Relaxed structures from a DFT study of Ni-Al divacancy in Ni2Al3 (P-3m1)

They can include metastable forms and reference structures, such as a clean host or a free molecule. Learned potentials proposed many of the starting structures, and made any amorphous part.

A periodic cell (Al80Ni53), relaxed in r2SCAN:
133
Lattice="-6.009 -10.4079 0 -12.018 0 0 0 0 -14.5993" pbc="T T T"
Al -10.016 -10.401 -14.587
Al -14.02 -3.472 -14.588
Al -6.016 -3.469 -14.592
Al -0.003 0 -14.566
Ni -14.018 -8.09 -13.887
Ni -10.024 -8.07 -13.854
Ni -6.014 -8.091 -13.88
Ni -12.014 -4.637 -13.86
Ni -8.027 -4.629 -13.869
Ni -4.013 -4.623 -13.892
Ni -10.016 -1.16 -13.883
Ni -6.01 -1.155 -13.887
Ni -2.007 -1.159 -13.881
Al -12.024 -9.263 -12.889
Al -16.007 -9.238 -12.878
Al -8.039 -9.233 -12.87
Al -14.031 -5.767 -12.887
Al -10.028 -5.757 -12.909
Al -6.005 -5.79 -12.891
Al -12.017 -2.362 -12.862
Al -8.012 -2.295 -12.888
Al -4.008 -2.314 -12.88
Al -13.959 -8.06 -11.431
Al -6.016 -8.099 -11.44
Al -10.111 -8.04 -11.389
Al -7.966 -4.593 -11.443
Al -4.024 -4.635 -11.442
Al -10.017 -1.151 -11.444
Al -6.013 -1.143 -11.433
Al -1.995 -1.144 -11.447
Al -12.038 -4.737 -11.303
Ni -16.019 -9.248 -10.45
Ni -14.062 -5.801 -10.463
Ni -12.017 -9.218 -10.436
Ni -8.028 -9.22 -10.446
Ni -6.053 -5.785 -10.44
Ni -11.996 -2.336 -10.443
Ni -8.025 -2.328 -10.443
Ni -4.009 -2.314 -10.445
Al -13.991 -3.497 -9.798
Al -14.021 -10.407 -9.733
Al -6.013 -10.4 -9.749
Al -8.052 -6.926 -9.667
Al -4.022 -6.941 -9.726
Ni -11.929 -6.782 -9.732
Al -10.051 -3.53 -9.733
Al -6.002 -3.469 -9.716
Al -4 -0.015 -9.74
Ni -13.994 -8.078 -9.029
Ni -10.012 -8.139 -9.002
Ni -6.01 -8.097 -9.02
Ni -8.044 -4.618 -9.022
Ni -3.972 -4.623 -9.019
Ni -10.023 -1.174 -9.022
Ni -6.009 -1.15 -9.015
Ni -1.985 -1.195 -9.025
Al -10.102 -5.855 -8.162
Al -13.927 -5.838 -8.076
Al -8.011 -9.271 -8.023
Al -16.012 -9.248 -8.032
Al -12.019 -9.179 -8.035
Al -6.003 -5.769 -8.018
Al -12.013 -2.256 -8.022
Al -8.008 -2.312 -8.021
Al -4.006 -2.32 -8.025
Al -14.029 -8.105 -6.576
Al -9.998 -8.095 -6.578
Al -6.01 -8.097 -6.585
Al -11.99 -4.624 -6.556
Al -8.056 -4.649 -6.603
Al -3.978 -4.64 -6.595
Al -2.013 -1.156 -6.574
Al -10 -1.147 -6.577
Al -6.006 -1.134 -6.587
Ni -16.023 -9.251 -5.578
Ni -8.007 -9.256 -5.573
Ni -12.017 -9.246 -5.579
Ni -13.996 -5.777 -5.611
Ni -10.028 -5.784 -5.605
Ni -6.01 -5.786 -5.585
Ni -12.014 -2.327 -5.596
Ni -8.015 -2.315 -5.582
Ni -4 -2.314 -5.585
Al -16.018 -6.936 -4.878
Al -12.013 -6.94 -4.862
Al -8.016 -6.938 -4.877
Al -14.019 -3.471 -4.858
Al -10.012 -3.474 -4.856
Al -6.009 -3.471 -4.899
Al -12.015 -0.005 -4.873
Al -8.01 0 -4.866
Al -4.006 -0.001 -4.867
Ni -14.021 -8.092 -4.155
Ni -10.012 -8.098 -4.155
Ni -6.008 -8.096 -4.154
Ni -8.011 -4.628 -4.168
Ni -4.003 -4.627 -4.167
Ni -10.016 -1.159 -4.153
Ni -6.008 -1.159 -4.158
Ni -1.999 -1.159 -4.151
Ni -12.018 -4.624 -4.141
Al -8.013 -9.25 -3.151
Al -16.025 -9.249 -3.155
Al -12.015 -9.249 -3.155
Al -14.016 -5.78 -3.164
Al -10.018 -5.784 -3.165
Al -6.01 -5.782 -3.162
Al -12.019 -2.319 -3.153
Al -8.009 -2.317 -3.157
Al -4.008 -2.315 -3.158
Al -14.022 -8.09 -1.711
Al -10.017 -8.089 -1.702
Al -6.011 -8.097 -1.708
Al -12.019 -4.629 -1.701
Al -8.018 -4.629 -1.712
Al -4.006 -4.625 -1.715
Al -10.021 -1.155 -1.709
Al -6.007 -1.155 -1.711
Al -2.003 -1.157 -1.704
Ni -16.027 -9.251 -0.708
Ni -12.017 -9.249 -0.711
Ni -8.016 -9.249 -0.699
Ni -14.026 -5.78 -0.711
Ni -10.014 -5.781 -0.725
Ni -6.014 -5.779 -0.715
Ni -12.021 -2.312 -0.698
Ni -8.014 -2.315 -0.713
Ni -4.008 -2.311 -0.711
Al -14.023 -10.405 0
Al -12.022 -6.935 -0.004
Al -8.015 -6.937 -0.008
Al -4.008 -6.938 0.001
Al -10.021 -3.468 -0.01
